Relaxed structures: P-6m2 GaSe(0001) on Fm-3m Na2Se(111)

7 cells of GaSe(0001) on 4 of Na2Se(111), with [5-4-10] along [10-1]; the film is strained by −4.2% and −4.2% in the plane and +2.6% along its normal. The learned potential PET-MAD placed the film on the substrate, for up to three pairs of terminations. DFT then relaxed up to 6 Å on each side of the interface, with the rest of the substrate held and the rest of the film rigid, and the same atoms of each slab alone.

The interface (56 Ga, 40 Na and 76 Se atoms), relaxed in r2SCAN+rVV10:
172
Lattice="9.5255 0 0 -4.7628 8.2494 0 0 0 64" pbc="T T F"
Na 2.386 1.377 7.047
Na 7.148 1.377 7.047
Na 0.004 5.501 7.047
Na 4.767 5.501 7.047
Se 0.006 2.751 7.918
Se 4.769 2.751 7.918
Se -2.375 6.876 7.918
Se 2.388 6.876 7.918
Na 0.01 0.006 8.94
Na 4.773 0.006 8.94
Na -2.372 4.131 8.94
Na 2.391 4.131 8.94
Na -0.005 2.747 10.866
Na 4.758 2.747 10.866
Na -2.387 6.872 10.866
Na 2.376 6.872 10.866
Se 0 0 11.841
Se 4.763 0 11.841
Se -2.381 4.125 11.841
Se 2.381 4.125 11.841
Na 2.381 1.375 12.814
Na 7.144 1.375 12.814
Na 0 5.5 12.814
Na 4.763 5.5 12.814
Na 0 0 14.758
Na 4.763 0 14.758
Na -2.381 4.125 14.758
Na 2.381 4.125 14.758
Se 2.381 1.375 15.73
Se 7.144 1.375 15.73
Se 0 5.5 15.73
Se 4.763 5.5 15.73
Na 0 2.75 16.702
Na 4.763 2.75 16.702
Na -2.381 6.875 16.702
Na 2.381 6.875 16.702
Na 2.381 1.375 18.647
Na 7.144 1.375 18.647
Na 0 5.5 18.647
Na 4.763 5.5 18.647
Se 0 2.75 19.619
Se 4.763 2.75 19.619
Se -2.381 6.875 19.619
Se 2.381 6.875 19.619
Na -0.001 0 20.611
Na 4.761 0.001 20.607
Na -2.381 4.125 20.608
Na 2.381 4.126 20.61
Na -0.001 2.742 22.54
Na 4.761 2.753 22.536
Na -2.393 6.876 22.539
Na 2.385 6.878 22.539
Se 4.753 0.005 23.536
Se 2.383 4.128 23.541
Se 7.144 4.123 23.542
Se 4.759 8.245 23.56
Na 2.377 1.377 24.432
Na 7.14 1.375 24.447
Na -0.001 5.502 24.377
Na 4.759 5.497 24.444
Se 5.487 0.273 27.374
Se -0.64 1.454 27.37
Se 2.766 2.621 27.38
Se 6.153 3.803 27.37
Se 0.036 4.984 27.404
Se 3.441 6.169 27.371
Se -2.683 7.339 27.357
Ga 1.404 1.048 28.604
Ga 4.809 2.231 28.616
Ga -1.337 3.403 28.609
Ga 2.093 4.593 28.604
Ga 5.483 5.771 28.606
Ga -0.648 6.962 28.607
Ga 2.761 8.136 28.611
Ga 1.398 1.054 31.032
Ga 4.802 2.233 31.036
Ga -1.323 3.415 31.034
Ga 2.082 4.59 31.035
Ga 5.484 5.771 31.032
Ga -0.641 6.951 31.033
Ga 2.764 8.126 31.034
Se 5.483 0.27 32.265
Se -0.641 1.449 32.265
Se 2.761 2.627 32.265
Se 6.163 3.805 32.265
Se 0.039 4.984 32.265
Se 3.441 6.162 32.265
Se -2.682 7.341 32.265
Se 1.403 1.056 35.605
Se 4.805 2.235 35.605
Se -1.318 3.413 35.605
Se 2.083 4.592 35.605
Se 5.486 5.77 35.605
Se -0.638 6.949 35.605
Se 2.764 8.127 35.605
Ga 3.445 0.663 36.834
Ga 6.846 1.842 36.834
Ga 0.723 3.02 36.834
Ga 4.125 4.199 36.834
Ga -1.999 5.377 36.834
Ga 1.403 6.556 36.834
Ga 4.805 7.734 36.834
Ga 3.439 0.663 39.261
Ga 6.841 1.842 39.261
Ga 0.718 3.02 39.261
Ga 4.12 4.199 39.261
Ga -2.004 5.377 39.261
Ga 1.398 6.556 39.261
Ga 4.8 7.734 39.261
Se 1.397 1.056 40.492
Se 4.799 2.235 40.492
Se -1.324 3.413 40.492
Se 2.078 4.592 40.492
Se 5.48 5.77 40.492
Se -0.644 6.949 40.492
Se 2.758 8.127 40.492
Se 5.48 0.277 43.831
Se -0.644 1.456 43.831
Se 2.758 2.634 43.831
Se 6.16 3.812 43.831
Se 0.037 4.991 43.831
Se 3.439 6.169 43.831
Se -2.685 7.348 43.831
Ga 1.398 1.062 45.058
Ga 4.8 2.241 45.058
Ga -1.324 3.419 45.058
Ga 2.078 4.598 45.058
Ga 5.48 5.776 45.058
Ga -0.643 6.955 45.058
Ga 2.759 8.133 45.058
Ga 1.4 1.056 47.483
Ga 4.803 2.234 47.483
Ga -1.321 3.413 47.483
Ga 2.081 4.591 47.483
Ga 5.483 5.769 47.483
Ga -0.641 6.948 47.483
Ga 2.761 8.127 47.483
Se 5.483 0.27 48.712
Se -0.641 1.449 48.712
Se 2.761 2.627 48.712
Se 6.163 3.805 48.712
Se 0.039 4.984 48.712
Se 3.441 6.162 48.712
Se -2.682 7.341 48.712
Se 1.403 1.056 52.052
Se 4.805 2.235 52.052
Se -1.318 3.413 52.052
Se 2.083 4.592 52.052
Se 5.486 5.77 52.052
Se -0.638 6.949 52.052
Se 2.764 8.127 52.052
Ga 3.446 0.663 53.282
Ga 6.848 1.841 53.282
Ga 0.724 3.02 53.282
Ga 4.126 4.198 53.282
Ga -1.997 5.377 53.282
Ga 1.405 6.555 53.282
Ga 4.807 7.734 53.282
Ga 3.445 0.662 55.715
Ga 6.847 1.84 55.715
Ga 0.723 3.019 55.715
Ga 4.125 4.197 55.715
Ga -1.998 5.376 55.715
Ga 1.404 6.554 55.715
Ga 4.806 7.732 55.715
Se 1.404 1.055 56.946
Se 4.806 2.234 56.946
Se -1.317 3.412 56.946
Se 2.085 4.591 56.946
Se 5.487 5.769 56.946
Se -0.637 6.948 56.946
Se 2.765 8.126 56.946

The strained slab of P-6m2 GaSe(0001) alone (56 Ga and 56 Se atoms), relaxed in r2SCAN+rVV10:
112
Lattice="9.5255 0 0 -4.7628 8.2494 0 0 0 43.2" pbc="T T F"
Se 5.482 0.269 6.815
Se -0.641 1.447 6.815
Se 2.761 2.626 6.815
Se 6.162 3.804 6.814
Se 0.039 4.983 6.814
Se 3.441 6.162 6.815
Se -2.683 7.34 6.815
Ga 1.4 1.054 8.046
Ga 4.802 2.233 8.046
Ga -1.322 3.411 8.045
Ga 2.079 4.591 8.045
Ga 5.482 5.768 8.046
Ga -0.643 6.947 8.046
Ga 2.76 8.125 8.046
Ga 1.4 1.054 10.477
Ga 4.803 2.234 10.477
Ga -1.32 3.412 10.477
Ga 2.082 4.591 10.477
Ga 5.484 5.769 10.477
Ga -0.641 6.947 10.478
Ga 2.761 8.126 10.477
Se 5.482 0.27 11.706
Se -0.641 1.449 11.706
Se 2.761 2.627 11.706
Se 6.163 3.805 11.706
Se 0.039 4.984 11.706
Se 3.441 6.162 11.706
Se -2.682 7.341 11.706
Se 1.403 1.056 15.046
Se 4.805 2.235 15.046
Se -1.319 3.413 15.046
Se 2.083 4.592 15.046
Se 5.485 5.77 15.046
Se -0.638 6.949 15.046
Se 2.764 8.127 15.046
Ga 3.444 0.663 16.275
Ga 6.846 1.842 16.275
Ga 0.723 3.02 16.275
Ga 4.125 4.199 16.275
Ga -1.999 5.377 16.275
Ga 1.403 6.556 16.275
Ga 4.805 7.734 16.275
Ga 3.439 0.663 18.703
Ga 6.841 1.842 18.703
Ga 0.717 3.02 18.703
Ga 4.119 4.199 18.703
Ga -2.004 5.377 18.703
Ga 1.398 6.556 18.703
Ga 4.8 7.734 18.703
Se 1.397 1.056 19.933
Se 4.799 2.235 19.933
Se -1.325 3.413 19.933
Se 2.077 4.592 19.933
Se 5.479 5.77 19.933
Se -0.644 6.949 19.933
Se 2.758 8.127 19.933
Se 5.48 0.277 23.272
Se -0.644 1.456 23.272
Se 2.758 2.634 23.272
Se 6.16 3.812 23.272
Se 0.036 4.991 23.272
Se 3.438 6.169 23.272
Se -2.685 7.348 23.272
Ga 1.398 1.062 24.499
Ga 4.8 2.241 24.499
Ga -1.324 3.419 24.499
Ga 2.078 4.598 24.499
Ga 5.48 5.776 24.499
Ga -0.643 6.955 24.499
Ga 2.758 8.133 24.499
Ga 1.4 1.056 26.924
Ga 4.802 2.234 26.924
Ga -1.321 3.413 26.924
Ga 2.081 4.591 26.924
Ga 5.483 5.769 26.924
Ga -0.641 6.948 26.924
Ga 2.761 8.127 26.924
Se 5.482 0.27 28.153
Se -0.641 1.449 28.153
Se 2.761 2.627 28.153
Se 6.163 3.805 28.153
Se 0.039 4.984 28.153
Se 3.441 6.162 28.153
Se -2.682 7.341 28.153
Se 1.403 1.056 31.493
Se 4.805 2.235 31.493
Se -1.319 3.413 31.493
Se 2.083 4.592 31.493
Se 5.485 5.77 31.493
Se -0.638 6.949 31.493
Se 2.764 8.127 31.493
Ga 3.446 0.663 32.723
Ga 6.848 1.841 32.723
Ga 0.724 3.02 32.723
Ga 4.126 4.198 32.723
Ga -1.997 5.377 32.723
Ga 1.405 6.555 32.723
Ga 4.807 7.734 32.723
Ga 3.445 0.662 35.156
Ga 6.847 1.84 35.156
Ga 0.723 3.019 35.156
Ga 4.125 4.197 35.156
Ga -1.998 5.376 35.156
Ga 1.403 6.554 35.156
Ga 4.805 7.732 35.156
Se 1.404 1.055 36.386
Se 4.806 2.234 36.386
Se -1.317 3.412 36.386
Se 2.085 4.591 36.386
Se 5.487 5.769 36.386
Se -0.637 6.948 36.386
Se 2.765 8.126 36.386

The interface (56 Ga, 40 Na and 76 Se atoms), relaxed in r2SCAN+rVV10:
172
Lattice="9.5255 0 0 -4.7628 8.2494 0 0 0 64" pbc="T T F"
Na 2.386 1.377 7.044
Na 7.148 1.377 7.044
Na 0.004 5.501 7.044
Na 4.767 5.501 7.044
Se 0.006 2.751 7.915
Se 4.769 2.751 7.915
Se -2.375 6.876 7.915
Se 2.388 6.876 7.915
Na 0.01 0.006 8.937
Na 4.773 0.006 8.937
Na -2.372 4.131 8.937
Na 2.391 4.131 8.937
Na -0.005 2.747 10.864
Na 4.758 2.747 10.864
Na -2.387 6.872 10.864
Na 2.376 6.872 10.864
Se 0 0 11.839
Se 4.763 0 11.839
Se -2.381 4.125 11.839
Se 2.381 4.125 11.839
Na 2.381 1.375 12.811
Na 7.144 1.375 12.811
Na 0 5.5 12.811
Na 4.763 5.5 12.811
Na 0 0 14.755
Na 4.763 0 14.755
Na -2.381 4.125 14.755
Na 2.381 4.125 14.755
Se 2.381 1.375 15.727
Se 7.144 1.375 15.727
Se 0 5.5 15.727
Se 4.763 5.5 15.727
Na 0 2.75 16.7
Na 4.763 2.75 16.7
Na -2.381 6.875 16.7
Na 2.381 6.875 16.7
Na 2.381 1.375 18.644
Na 7.144 1.375 18.644
Na 0 5.5 18.644
Na 4.763 5.5 18.644
Se 0 2.75 19.616
Se 4.763 2.75 19.616
Se -2.381 6.875 19.616
Se 2.381 6.875 19.616
Na 0 0.001 20.608
Na 4.764 0 20.606
Na 2.381 4.124 20.608
Na 7.142 4.125 20.605
Na 4.755 2.749 22.535
Na 0.004 2.751 22.536
Na -2.381 6.875 22.534
Na 2.383 6.865 22.537
Se 0.003 0 23.545
Se 7.137 4.127 23.541
Se 0.003 8.246 23.544
Se 2.38 4.118 23.559
Na 2.38 1.37 24.436
Na 7.146 1.375 24.382
Na -0.001 5.496 24.443
Na 4.76 5.5 24.43
Se 7.286 0.781 27.407
Se 1.166 1.967 27.383
Se 4.568 3.138 27.36
Se -1.548 4.32 27.376
Se 1.843 5.503 27.372
Se 5.253 6.667 27.387
Se -0.886 7.849 27.37
Ga -0.185 0.388 28.606
Ga 3.212 1.568 28.612
Ga 6.603 2.76 28.611
Ga 0.486 3.938 28.619
Ga 3.886 5.094 28.61
Ga -2.226 6.277 28.62
Ga 1.147 7.451 28.614
Ga -0.193 0.388 31.037
Ga 3.209 1.568 31.038
Ga 6.609 2.749 31.038
Ga 0.489 3.924 31.041
Ga 3.885 5.101 31.038
Ga -2.236 6.28 31.041
Ga 1.164 7.462 31.039
Se 7.289 0.782 32.266
Se 1.166 1.96 32.266
Se 4.568 3.139 32.266
Se -1.556 4.317 32.266
Se 1.846 5.496 32.266
Se 5.248 6.674 32.266
Se -0.875 7.853 32.266
Se 1.846 0.003 35.605
Se 5.248 1.181 35.605
Se -0.875 2.36 35.605
Se 2.527 3.538 35.605
Se 5.929 4.716 35.605
Se -0.195 5.895 35.605
Se 3.207 7.073 35.605
Ga 7.29 0.788 36.833
Ga 1.166 1.966 36.833
Ga 4.568 3.145 36.833
Ga -1.555 4.323 36.833
Ga 1.847 5.502 36.833
Ga 5.249 6.68 36.833
Ga -0.875 7.859 36.833
Ga 7.293 0.781 39.258
Ga 1.169 1.96 39.258
Ga 4.571 3.138 39.258
Ga -1.553 4.317 39.258
Ga 1.849 5.495 39.258
Ga 5.251 6.674 39.258
Ga -0.872 7.852 39.258
Se 5.251 1.174 40.487
Se -0.873 2.353 40.487
Se 2.529 3.531 40.487
Se 5.931 4.71 40.487
Se -0.192 5.888 40.487
Se 3.21 7.066 40.487
Se -2.914 8.245 40.487
Se 7.295 0.782 43.827
Se 1.172 1.96 43.827
Se 4.574 3.139 43.827
Se -1.55 4.317 43.827
Se 1.852 5.496 43.827
Se 5.254 6.674 43.827
Se -0.87 7.853 43.827
Ga -0.189 0.389 45.056
Ga 3.213 1.567 45.056
Ga 6.615 2.746 45.056
Ga 0.491 3.924 45.056
Ga 3.893 5.103 45.056
Ga -2.23 6.281 45.056
Ga 1.172 7.46 45.056
Ga -0.194 0.389 47.483
Ga 3.208 1.567 47.483
Ga 6.61 2.746 47.483
Ga 0.486 3.924 47.483
Ga 3.888 5.103 47.483
Ga -2.236 6.281 47.483
Ga 1.166 7.46 47.483
Se 7.289 0.782 48.713
Se 1.166 1.96 48.713
Se 4.568 3.139 48.713
Se -1.556 4.317 48.713
Se 1.846 5.496 48.713
Se 5.248 6.674 48.713
Se -0.875 7.853 48.713
Se 1.846 0.003 52.053
Se 5.248 1.181 52.053
Se -0.875 2.36 52.053
Se 2.527 3.538 52.053
Se 5.929 4.716 52.053
Se -0.195 5.895 52.053
Se 3.207 7.073 52.053
Ga 7.291 0.788 53.281
Ga 1.167 1.966 53.281
Ga 4.569 3.145 53.281
Ga -1.554 4.323 53.281
Ga 1.848 5.502 53.281
Ga 5.25 6.68 53.281
Ga -0.874 7.859 53.281
Ga 7.289 0.788 55.714
Ga 1.166 1.966 55.714
Ga 4.568 3.145 55.714
Ga -1.556 4.323 55.714
Ga 1.846 5.502 55.714
Ga 5.248 6.68 55.714
Ga -0.875 7.859 55.714
Se 1.847 0.003 56.945
Se 5.249 1.182 56.945
Se -0.875 2.36 56.945
Se 2.527 3.539 56.945
Se 5.929 4.717 56.945
Se -0.194 5.896 56.945
Se 3.208 7.074 56.945

The strained slab of P-6m2 GaSe(0001) alone (56 Ga and 56 Se atoms), relaxed in r2SCAN+rVV10:
112
Lattice="9.5255 0 0 -4.7628 8.2494 0 0 0 43.2" pbc="T T F"
Se 7.29 0.78 6.814
Se 1.168 1.959 6.814
Se 4.569 3.138 6.814
Se -1.554 4.316 6.814
Se 1.848 5.495 6.814
Se 5.249 6.673 6.814
Se -0.875 7.852 6.814
Ga -0.194 0.387 8.045
Ga 3.208 1.566 8.045
Ga 6.61 2.744 8.045
Ga 0.486 3.923 8.045
Ga 3.888 5.101 8.045
Ga -2.236 6.279 8.045
Ga 1.166 7.458 8.045
Ga -0.193 0.388 10.477
Ga 3.208 1.567 10.477
Ga 6.611 2.745 10.477
Ga 0.487 3.923 10.477
Ga 3.889 5.102 10.477
Ga -2.235 6.28 10.477
Ga 1.167 7.458 10.477
Se 7.29 0.781 11.708
Se 1.166 1.96 11.708
Se 4.568 3.139 11.708
Se -1.555 4.317 11.708
Se 1.847 5.495 11.708
Se 5.249 6.674 11.708
Se -0.875 7.852 11.708
Se 1.847 0.002 15.047
Se 5.249 1.181 15.047
Se -0.875 2.359 15.047
Se 2.527 3.538 15.047
Se 5.929 4.716 15.047
Se -0.194 5.894 15.047
Se 3.208 7.073 15.047
Ga 7.29 0.788 16.274
Ga 1.167 1.966 16.274
Ga 4.569 3.144 16.274
Ga -1.555 4.323 16.274
Ga 1.847 5.501 16.274
Ga 5.249 6.68 16.274
Ga -0.874 7.858 16.274
Ga 7.293 0.781 18.7
Ga 1.169 1.959 18.7
Ga 4.571 3.138 18.7
Ga -1.552 4.316 18.7
Ga 1.85 5.495 18.7
Ga 5.252 6.673 18.7
Ga -0.872 7.851 18.7
Se 5.252 1.174 19.928
Se -0.872 2.352 19.928
Se 2.53 3.531 19.928
Se 5.932 4.709 19.928
Se -0.192 5.888 19.928
Se 3.21 7.066 19.928
Se -2.913 8.245 19.928
Se 7.296 0.781 23.268
Se 1.172 1.96 23.268
Se 4.574 3.138 23.268
Se -1.55 4.317 23.268
Se 1.853 5.495 23.268
Se 5.254 6.674 23.268
Se -0.869 7.852 23.268
Ga -0.189 0.388 24.497
Ga 3.213 1.567 24.497
Ga 6.615 2.745 24.497
Ga 0.492 3.924 24.497
Ga 3.894 5.102 24.497
Ga -2.23 6.281 24.497
Ga 1.172 7.459 24.497
Ga -0.194 0.388 26.925
Ga 3.208 1.567 26.925
Ga 6.61 2.745 26.925
Ga 0.486 3.924 26.925
Ga 3.889 5.102 26.925
Ga -2.235 6.281 26.925
Ga 1.167 7.459 26.925
Se 7.29 0.781 28.155
Se 1.166 1.96 28.155
Se 4.568 3.139 28.155
Se -1.555 4.317 28.155
Se 1.847 5.495 28.155
Se 5.249 6.674 28.155
Se -0.875 7.852 28.155
Se 1.847 0.002 31.494
Se 5.249 1.181 31.494
Se -0.875 2.359 31.494
Se 2.527 3.538 31.494
Se 5.929 4.716 31.494
Se -0.194 5.894 31.494
Se 3.208 7.073 31.494
Ga 7.291 0.787 32.723
Ga 1.168 1.966 32.723
Ga 4.57 3.144 32.723
Ga -1.554 4.323 32.723
Ga 1.848 5.501 32.723
Ga 5.25 6.68 32.723
Ga -0.874 7.858 32.723
Ga 7.29 0.787 35.155
Ga 1.166 1.966 35.155
Ga 4.568 3.144 35.155
Ga -1.555 4.323 35.155
Ga 1.847 5.501 35.155
Ga 5.249 6.68 35.155
Ga -0.875 7.858 35.155
Se 1.847 0.003 36.386
Se 5.249 1.181 36.386
Se -0.874 2.36 36.386
Se 2.528 3.538 36.386
Se 5.93 4.717 36.386
Se -0.194 5.895 36.386
Se 3.208 7.074 36.386
